Relaxed surfaces of SrBi2Ta2O9 (Cmc21)

Miller indices refer to the conventional cell with roughly a = 25.1 Å, b = 5.5 Å, c = 5.5 Å. A slab's termination, or an adsorbate's site, needn't be the most stable one. Unless it was free, the lattice is the bulk crystal's, which may come from another functional.

A (311) slab (12 Bi, 54 O, 6 Sr and 12 Ta atoms), relaxed in r2SCAN with the first 34 atoms held:
84
Lattice="7.8565 0 0 1.9699 13.8808 0 0 0 27.1335" pbc="T T F"
O 6.762 1.394 11.356
O 2.9 11.044 11.437
O 4.492 3.195 11.844
O 2.529 8.276 12.057
Sr 4.856 12.599 12.115
Sr 8.767 12.606 12.1
O 1.088 2.972 12.32
O 6.983 8.053 12.533
O 2.979 5.35 12.76
O 0.93 0.234 12.877
O 7.066 5.292 12.909
O 4.692 0.605 13.041
Ta 2.861 9.872 13.001
Ta 6.806 9.865 13.016
Bi 1.132 6.584 13.109
O 4.8 9.803 13.129
O 8.72 10.24 13.151
Bi 5.31 6.477 13.336
Bi 3.094 3.469 13.818
O 6.573 11.812 13.793
Bi 7.272 3.362 14.045
O 2.983 11.668 14.101
O 4.941 4.526 14.543
O 8.72 13.311 14.591
O 1.172 4.448 14.683
O 2.73 9.013 14.813
Ta 2.861 13.662 14.778
Ta 6.806 13.655 14.792
O 4.8 13.608 14.913
O 6.824 9.376 14.993
O 0.559 1.527 15.401
O 6.454 6.609 15.614
Sr 4.835 10.938 15.657
Sr 8.78 10.931 15.672
O 2.855 12.752 7.828
O 6.838 12.891 7.878
Sr 2.841 0.453 8.545
Sr 6.837 0.448 8.599
O 6.441 9.946 8.572
O 3.174 9.775 9.028
O 4.85 1.835 9.29
Ta 2.891 11.72 9.348
Ta 6.816 11.719 9.277
O 0.861 2.047 9.384
O 6.916 7.139 9.394
O 3.249 6.975 9.488
O 8.752 11.48 9.487
O 4.826 11.998 9.615
Bi 1.794 8.386 9.859
Bi 5.49 8.659 9.876
Bi 7.015 5.309 10.385
O 2.58 13.426 10.363
Bi 3.227 5.086 10.584
O 6.964 13.262 10.589
O 2.838 1.034 11.026
O 1.082 6.086 11.043
Ta 4.813 1.481 11.122
Ta 0.903 1.463 11.158
O 5.118 5.973 11.189
O 6.629 10.527 11.243
O 4.891 1.213 16.003
O 6.951 3.673 16.271
O 6.82 12.3 16.381
O 3.173 3.663 16.462
Ta 6.77 8.312 16.485
O 8.69 8.056 16.638
Ta 2.84 8.316 16.606
O 4.783 8.493 16.613
O 2.728 12.701 16.588
Bi 5.068 4.832 16.74
Bi 1.324 4.736 16.904
O 3.049 6.474 16.943
Bi 7.247 1.89 17.509
O 2.676 9.939 17.562
O 6.835 9.876 17.655
Bi 3.667 1.681 17.763
O 1.029 2.995 18.138
O 5.277 2.905 18.228
Ta 6.765 11.936 18.21
O 4.792 11.613 18.318
Ta 2.82 12.017 18.335
O 8.681 11.72 18.503
O 6.651 13.701 18.707
O 2.892 13.435 19.358

A (511) slab (16 Bi, 72 O, 8 Sr and 16 Ta atoms), relaxed in r2SCAN with the first 46 atoms held:
112
Lattice="7.8565 0 0 -1.9544 15.9499 0 0 0 27.5139" pbc="T T F"
O 2.825 0.702 11.64
O 3.058 9.566 11.556
Bi 7.026 4.81 11.787
Bi 5.064 8.005 11.79
Ta 0.912 0.992 11.913
Ta 4.824 1.002 11.9
O 6.762 0.919 12.02
Bi 3.348 4.656 11.984
Bi 1.386 7.851 11.988
Sr 4.843 14.101 12.15
Sr 0.931 14.09 12.163
Ta -1.063 11.235 12.418
Ta 2.882 11.225 12.431
O 0.876 11.138 12.528
O 4.795 11.56 12.646
O 1.017 5.68 12.73
O 5.104 5.573 12.848
O 4.492 2.565 12.897
O -1.024 15.399 13.243
O 1.088 2.241 13.311
O 2.738 15.723 13.486
O 2.648 12.949 13.623
O -0.941 12.74 13.891
O -1.194 9.993 13.993
O 2.529 7.471 14.238
O 2.9 10.307 14.25
O 2.979 4.461 14.27
O 7.066 4.372 14.403
O -0.874 7.147 14.652
O 4.795 14.233 14.735
Bi 3.094 2.392 14.882
Bi 1.132 5.586 14.886
Ta -1.063 14.533 14.995
Ta 2.882 14.523 15.008
Bi 7.272 2.238 15.079
Bi 5.31 5.432 15.083
O 0.876 14.45 15.115
Sr 0.911 11.682 15.245
Sr 4.856 11.672 15.258
Ta -1.05 8.806 15.526
Ta 2.861 8.816 15.513
O 4.8 8.72 15.623
O 0.863 9.141 15.742
O 4.941 3.261 15.825
O 1.172 3.154 15.943
O 0.559 0.146 15.992
O 0.844 1.981 7.707
O 6.018 2.911 7.718
O -1.051 14.859 7.826
O 2.822 15.194 8.03
O 2.46 12.264 8.127
Sr 6.885 0.413 8.349
O -0.673 9.238 8.295
O 2.916 9.395 8.279
O 3.043 3.693 8.395
O -0.758 11.957 8.533
Sr 2.71 0.324 8.769
Ta 1.204 3.349 8.826
Bi 3.057 7.413 8.81
O 0.264 4.904 8.934
Bi -0.782 7.171 8.904
Ta 4.843 3.375 8.965
Bi 5.642 10.425 9.006
Bi 1.486 10.739 9.145
Ta 2.862 13.788 9.24
Ta -1.058 13.715 9.266
O 4.806 13.594 9.36
O 4.985 8.038 9.628
O 0.863 13.998 9.609
O 1.155 7.724 9.734
O 4.789 1.845 10.017
O 5.301 4.794 10.042
O -1.305 15.535 10.398
O 1.016 2.517 10.478
O 2.69 12.291 10.809
O 2.983 15.139 10.791
O 6.395 9.907 11.019
O 6.927 6.871 11.1
O 3.159 6.797 11.177
O -1.057 12.723 11.151
O 2.886 12.971 16.214
O 2.948 15.827 16.349
O -1.23 13.308 16.417
O -1.166 10.587 16.565
O 2.602 7.143 16.824
O 2.929 10.087 17.005
O 6.244 5.252 17.186
O 7.045 2.224 17.283
O 3.125 2.022 17.35
O -0.901 8.064 17.434
O 0.891 12.031 17.81
O 4.785 11.94 17.906
Bi 5.051 2.918 18.08
Ta -1.097 12.128 18.134
Bi 5.514 15.48 18.132
Bi 1.197 2.733 18.153
Ta 2.879 12.26 18.182
Bi 1.721 15.687 18.182
Ta 6.769 6.514 18.415
Ta 2.499 6.455 18.573
O 3.413 4.896 18.697
Sr 1.021 9.639 18.67
O 1.081 0.778 18.897
O 2.929 13.967 18.894
O 5.147 0.922 18.986
O 0.672 6.05 19.022
Sr 4.689 9.531 19.037
O -1.242 13.8 19.004
O -1.04 10.755 19.385
O 5.551 7.016 19.61
O 2.826 7.933 19.571
O 2.795 11.054 19.571

A (100) slab (12 Bi, 54 O, 6 Sr and 12 Ta atoms), relaxed in r2SCAN with the first 30 atoms held:
84
Lattice="7.8565 0 0 -3.9166 11.7847 0 0 0 27.968" pbc="T T F"
O 4.8 0.767 13.143
O 6.662 2.835 13.143
O 0.876 4.695 13.143
O 2.738 6.763 13.143
O 4.808 8.624 13.143
O -1.187 10.692 13.143
Ta 2.861 0.913 13.151
Ta 6.806 0.896 13.151
Ta -1.063 4.841 13.151
Ta 2.882 4.825 13.151
Ta -1.043 8.753 13.151
Ta 2.869 8.769 13.151
O 0.863 0.933 13.548
O 2.9 2.826 13.548
O 4.795 4.861 13.548
O -1.024 6.755 13.548
O 0.871 8.79 13.548
O 2.908 10.683 13.548
O 2.983 0.679 15.244
O 6.573 1.019 15.244
Sr 0.911 2.889 15.244
Sr 4.856 2.872 15.244
O -0.941 4.607 15.244
O 2.648 4.947 15.244
Sr 0.931 6.8 15.244
Sr 4.843 6.817 15.244
O 2.991 8.536 15.244
O -1.276 8.875 15.244
Sr -2.993 10.728 15.244
Sr 0.918 10.745 15.244
Bi 6.985 1.22 7.852
Bi 3.078 4.951 7.851
Bi -0.822 5.09 7.874
Bi 3.181 8.889 7.865
O 2.947 10.942 8.528
O 1.131 4.87 8.751
O 0.924 1.161 8.945
O -0.943 3.229 8.903
O 5.021 5.015 8.853
O 3.001 6.837 8.861
O 1.324 8.913 8.898
O 5.281 1.201 9.044
O 3.147 3.144 8.966
O -0.823 6.84 9.003
O 4.827 8.943 9.129
O -0.743 10.972 9.111
Bi 1.159 11.009 10.013
Bi -2.508 11.141 10.111
Bi 5.078 3.189 10.235
Bi 1.211 7.277 10.248
Bi 1.422 2.983 10.268
Bi 5.357 7.139 10.298
O 6.992 0.688 11.341
O 2.562 1.186 11.274
O 3.02 4.488 11.304
O -1.389 5.008 11.31
O -0.876 8.409 11.274
O 2.546 8.78 11.311
O -1.011 6.737 16.82
O 0.837 8.908 16.812
O 3.031 10.701 16.877
O 0.862 1.03 17.105
O 3.031 2.773 17.1
O 0.861 4.525 17.079
O 4.766 4.961 17.145
Ta 6.821 0.922 17.314
O 6.496 2.819 17.338
Ta -1.056 4.835 17.316
Ta -1.067 8.692 17.327
Ta 2.844 8.815 17.306
O 4.8 0.336 17.382
Ta 2.819 4.693 17.418
O 4.742 8.457 17.369
O -1.357 10.62 17.354
Ta 2.808 0.823 17.477
O 2.3 6.825 17.558
O -0.464 8.284 19.04
O -0.581 5.36 19.068
O 2.309 9.285 19.064
O 6.679 0.521 19.169
O 2.521 4.834 19.204
O 3.017 0.799 19.254
Bi 1.088 11.092 19.437
Bi 1.06 6.635 19.49
